Relaxed structures from a DFT study of one Cs atom on free-standing graphene with a six-atom hole (one ring) whose 6 rim atoms are replaced by O

They can include metastable forms and reference structures, such as a clean host or a free molecule. Learned potentials proposed many of the starting structures, and made any amorphous part.

A slab (C60CsO6, net moment 0.6 μB), relaxed in r2SCAN+rVV10:
67
Lattice="14.7285 0 0 -7.3642 12.7552 0 0 0 14" pbc="T T F"
C 3.655 0.701 6.405
C 6.125 0.707 6.401
C 8.6 0.707 6.404
C 11.071 0.701 6.412
O 2.442 1.41 6.418
C 4.89 1.406 6.402
C 7.363 1.418 6.402
C 9.836 1.407 6.408
O 12.283 1.411 6.429
O -0.002 2.821 6.423
C 2.431 2.815 6.405
C 4.897 2.829 6.4
C 7.363 2.831 6.402
C 9.828 2.829 6.407
C 12.292 2.816 6.412
C -1.223 3.516 6.409
C 1.22 3.514 6.407
C 3.663 3.533 6.399
C 6.127 3.538 6.4
C 8.598 3.539 6.404
C 11.063 3.532 6.407
C -1.229 4.939 6.403
C 1.226 4.94 6.402
C 3.674 4.952 6.397
C 6.132 4.963 6.399
C 8.593 4.963 6.402
C 11.051 4.953 6.402
C -2.452 5.659 6.4
C -0.001 5.657 6.402
C 2.449 5.659 6.398
C 4.909 5.669 6.397
C 7.363 5.68 6.401
C 9.817 5.668 6.401
C -2.456 7.087 6.399
C -0.002 7.076 6.401
C 2.452 7.087 6.399
C 4.912 7.097 6.398
C 7.363 7.099 6.402
C 9.814 7.097 6.4
C -3.69 7.803 6.399
C -1.232 7.793 6.4
C 1.23 7.793 6.401
C 3.687 7.804 6.4
C 6.135 7.816 6.402
C 8.591 7.817 6.403
C -3.702 9.223 6.401
C -1.237 9.217 6.401
C 1.235 9.218 6.403
C 3.699 9.223 6.405
C 6.142 9.241 6.408
C 8.584 9.24 6.408
C -4.931 9.94 6.406
C -2.466 9.927 6.401
C -0.001 9.925 6.402
C 2.464 9.927 6.406
C 4.93 9.941 6.411
O 7.364 9.935 6.423
O -4.922 11.345 6.419
C -2.475 11.349 6.402
C -0.002 11.337 6.402
C 2.472 11.35 6.407
O 4.919 11.346 6.429
C -1.238 12.049 6.401
C 1.236 12.049 6.404
C -3.709 12.055 6.406
C 3.707 12.055 6.412
Cs 0.001 0 7.603

A slab (C60O6), relaxed in r2SCAN+rVV10:
66
Lattice="14.7285 0 0 -7.3642 12.7552 0 0 0 14" pbc="T T F"
C 3.641 0.705 7.002
C 6.122 0.707 7.001
C 8.604 0.707 7
C 11.085 0.705 7
O 2.445 1.413 6.997
C 4.885 1.402 6.994
C 7.363 1.42 6.994
C 9.841 1.402 6.997
O 12.281 1.413 7
O -0.001 2.825 7.005
C 2.43 2.803 6.992
C 4.897 2.828 6.981
C 7.363 2.828 6.983
C 9.829 2.828 6.994
C 12.296 2.803 7.004
C -1.213 3.507 7.008
C 1.21 3.507 6.998
C 3.656 3.531 6.981
C 6.123 3.536 6.976
C 8.603 3.536 6.985
C 11.07 3.531 7.002
C -1.231 4.933 7.015
C 1.228 4.933 6.999
C 3.672 4.95 6.978
C 11.053 4.95 7.008
C 6.129 4.964 6.972
C 8.596 4.964 6.986
C -2.451 5.657 7.018
C -0.001 5.656 7.013
C 2.448 5.657 6.989
C 4.911 5.668 6.973
C 7.363 5.684 6.978
C 9.815 5.668 7
C -2.454 7.088 7.024
C -0.001 7.072 7.019
C 2.451 7.088 6.995
C 4.913 7.099 6.978
C 7.363 7.1 6.984
C 9.812 7.099 7.008
C -3.692 7.806 7.021
C -1.235 7.792 7.027
C 1.232 7.792 7.011
C 3.689 7.806 6.988
C 6.134 7.823 6.982
C 8.592 7.823 6.999
C -3.708 9.225 7.023
C -1.241 9.22 7.028
C 1.239 9.22 7.015
C 3.706 9.225 6.996
C 6.152 9.249 6.991
C 8.574 9.249 7.004
C -2.467 9.928 7.026
C -0.001 9.928 7.023
C 2.465 9.928 7.007
O 7.363 9.931 6.997
C -4.935 9.953 7.014
C 4.932 9.953 6.995
O -4.919 11.343 7.014
C -0.001 11.335 7.017
O 4.916 11.343 7.001
C -2.479 11.354 7.02
C 2.476 11.354 7.008
C -1.242 12.049 7.014
C 1.24 12.049 7.009
C -3.723 12.051 7.012
C 3.721 12.051 7.003
